Relaxed surfaces of Tb2Se2O7 (P42/ncm)

Miller indices refer to the conventional cell with roughly a = 10.7 Å, c = 5.2 Å. A slab's termination, or an adsorbate's site, needn't be the most stable one. Unless it was free, the lattice is the bulk crystal's, which may come from another functional.

A (100) slab (28 O, 8 Se and 8 Tb atoms), relaxed in r2SCAN:
44
Lattice="5.2175 0 0 0 10.5992 0 0 0 26.0329" pbc="T T F"
O 0.953 0.515 7.33
O 3.561 4.785 7.33
Se 2.429 0.16 8.02
Se 5.038 5.14 8.02
O 3.21 1.698 8.119
O 0.602 3.601 8.119
Tb 0.037 1.48 9.252
Tb 2.646 3.819 9.252
O 1.906 0.07 9.673
O 4.514 5.23 9.673
O 1.317 2.646 10.592
O 3.925 2.653 10.592
O 1.912 5.336 10.94
O 4.521 10.562 10.94
Se 2.789 6.693 11.52
Se 0.18 9.205 11.52
Tb 2.631 1.315 11.776
Tb 0.023 3.985 11.776
O 4.112 5.944 12.308
O 1.503 9.955 12.308
O 1.88 7.233 12.852
O 4.488 8.666 12.852
O 0.729 1.934 13.181
O 3.338 3.366 13.181
O 3.715 0.644 13.724
O 1.106 4.656 13.724
Tb 5.195 6.614 14.257
Tb 2.586 9.285 14.257
Se 5.038 1.394 14.513
Se 2.429 3.906 14.513
O 0.697 0.037 15.093
O 3.306 5.263 15.093
O 1.292 7.946 15.441
O 3.901 7.953 15.441
O 0.703 5.369 16.36
O 3.312 10.529 16.36
Tb 2.571 6.78 16.781
Tb 5.18 9.119 16.781
O 4.616 6.998 17.913
O 2.007 8.901 17.913
Se 0.179 5.459 18.012
Se 2.788 10.439 18.012
O 1.656 5.814 18.703
O 4.265 10.084 18.703

A (100) slab (28 O, 8 Se and 8 Tb atoms), relaxed in r2SCAN with the first 16 atoms held:
44
Lattice="5.2175 0 0 0 10.5992 0 0 0 25.2297" pbc="T T F"
O 1.609 5.988 11.028
O 4.218 9.911 11.028
Tb 0 1.355 11.695
Tb 2.609 3.944 11.695
Se 0.185 6.656 11.697
Se 2.794 9.242 11.697
O 1.949 0.027 12.24
O 4.557 5.273 12.24
O 1.304 2.65 12.99
O 3.913 2.65 12.99
O 4.557 0.027 13.739
O 1.949 5.273 13.739
Tb 2.609 1.355 14.284
Tb 0 3.944 14.284
Se 2.794 6.656 14.283
Se 0.185 9.242 14.283
O 1.17 7.94 7.866
O 3.779 7.958 7.866
O 3.445 0.293 8.444
O 0.837 5.007 8.444
Tb 2.488 6.615 8.92
Tb 5.096 9.284 8.92
Se 2.472 1.501 9.014
Se 5.081 3.799 9.014
O 1.051 0.704 9.59
O 3.659 4.596 9.59
O 4.512 7.203 10.397
O 1.904 8.696 10.397
O 3.221 1.967 10.536
O 0.613 3.333 10.536
O 4.223 5.979 14.975
O 1.614 9.92 14.975
O 0.713 1.958 15.669
O 3.321 3.342 15.669
O 1.993 7.217 15.758
O 4.601 8.682 15.758
O 3.766 0.643 16.555
O 1.158 4.656 16.555
Tb 0.002 6.516 16.819
Tb 2.611 9.383 16.819
Se 0.006 1.412 17.116
Se 2.614 3.887 17.116
O 0.978 0.117 17.598
O 3.587 5.182 17.598

A (210) slab (84 O, 24 Se and 24 Tb atoms), relaxed in r2SCAN:
132
Lattice="5.2175 0 0 0 23.7004 0 0 0 28.9843" pbc="T T F"
O 1.774 7.687 7.519
Se 0.174 18.825 7.548
O 1.662 19.578 7.494
O 2.961 5.253 7.575
Se 2.566 14.911 7.78
O 3.59 13.605 7.934
O 4.376 1.703 7.983
Tb 2.657 3.187 8.193
Tb 0.092 9.104 8.334
O 0.69 17.341 8.282
Se 2.489 6.585 8.571
O 1.168 14.498 8.701
O 1.303 10.786 8.785
O 3.293 16.157 8.777
O 3.983 7.32 8.897
O 3.957 10.639 8.898
O 4.596 19.525 8.913
Se 0.043 0.635 8.962
O 0.714 4.093 9.005
O 1.552 1.453 9.176
Tb 5.179 12.445 9.236
Tb 2.605 18.326 9.299
O 3.577 3.473 10.115
Se 2.782 21.952 10.116
Tb 0.031 16.087 10.222
O 1.986 20.468 10.332
Se 5.112 4.268 10.449
O 4.551 0.765 10.512
O 0.789 8.631 10.489
Tb 2.559 10.359 10.485
O 4.19 14.047 10.649
O 1.932 12.634 10.745
O 3.937 17.747 10.985
O 1.31 17.833 10.972
O 4.237 21.668 10.978
O 1.957 23.082 11.131
O 1.942 15.225 11.418
Tb 2.592 1.729 11.527
O 0.646 3.153 11.492
O 4.555 11.346 11.486
Tb 5.208 19.533 11.452
Se 5.048 7.682 11.562
Se 2.821 13.783 11.637
O 3.649 8.63 11.786
O 1.578 10.466 12.622
Tb 0.004 23.156 12.589
Se 2.433 5.377 12.668
Tb 2.605 17.209 12.7
O 3.283 3.906 12.807
O 4.541 15.779 12.814
O 3.277 19.656 12.888
O 1.004 21.056 12.921
Se 0.17 11.37 12.964
O 0.645 7.83 13.068
O 1.304 1.18 13.235
O 3.909 1.201 13.222
O 0.999 5.058 13.548
O 0.662 18.324 13.612
O 3.272 22.249 13.645
O 3.261 6.486 13.678
Se 2.424 20.776 13.841
Tb 5.214 2.913 13.877
Se 0.171 14.767 13.881
Tb 2.608 8.882 13.999
O 4.524 10.302 13.987
O 1.613 15.644 14.183
O 3.605 17.537 14.801
Tb 2.609 0.598 14.985
O 0.693 22.879 14.997
Tb 0.003 6.567 15.107
Se 2.794 12.404 15.144
Se 5.047 18.414 15.104
O 1.957 2.994 15.306
O 1.945 10.932 15.339
O 4.218 4.422 15.437
O 4.555 14.857 15.372
O 3.913 8.301 15.749
O 1.308 8.279 15.762
O 4.572 1.65 15.916
Se 5.047 21.81 16.02
O 4.213 12.125 16.064
O 1.941 13.525 16.096
O 1.935 5.574 16.177
O 0.677 17.401 16.17
Se 2.785 4.103 16.316
Tb 2.612 15.972 16.284
Tb 5.213 10.025 16.395
O 3.639 22.714 16.362
O 1.568 0.85 17.198
Se 2.396 19.397 17.348
Se 0.17 1.798 17.422
O 4.572 6.327 17.493
Tb 2.626 7.752 17.458
Tb 0.01 13.647 17.533
O 0.662 21.834 17.499
O 3.276 17.956 17.566
O 3.261 10.099 17.853
O 0.981 11.512 18.006
O 3.908 15.348 18.012
O 1.28 15.434 17.999
O 3.286 20.546 18.239
O 1.027 19.134 18.335
O 4.429 0.849 18.496
Se 0.105 5.212 18.536
O 0.666 8.715 18.472
Tb 2.658 22.821 18.499
O 3.232 12.713 18.652
Tb 5.186 17.094 18.762
O 1.64 6.007 18.87
Se 2.436 11.229 18.869
Tb 2.613 14.855 19.686
Tb 0.038 20.736 19.748
O 3.666 8.027 19.809
O 4.504 5.387 19.979
Se 5.174 8.846 20.022
O 1.235 2.16 20.088
O 0.622 13.656 20.071
O 1.26 22.542 20.086
O 1.925 17.023 20.207
O 3.915 22.395 20.2
O 4.049 18.682 20.283
Se 2.729 2.895 20.414
Tb 5.125 0.376 20.65
O 4.528 15.84 20.702
Tb 2.561 6.294 20.791
O 0.842 7.777 21.001
O 1.627 19.575 21.051
Se 2.652 18.27 21.205
O 2.257 4.227 21.41
Se 5.043 14.355 21.437
O 3.444 1.793 21.465
O 3.555 13.603 21.49
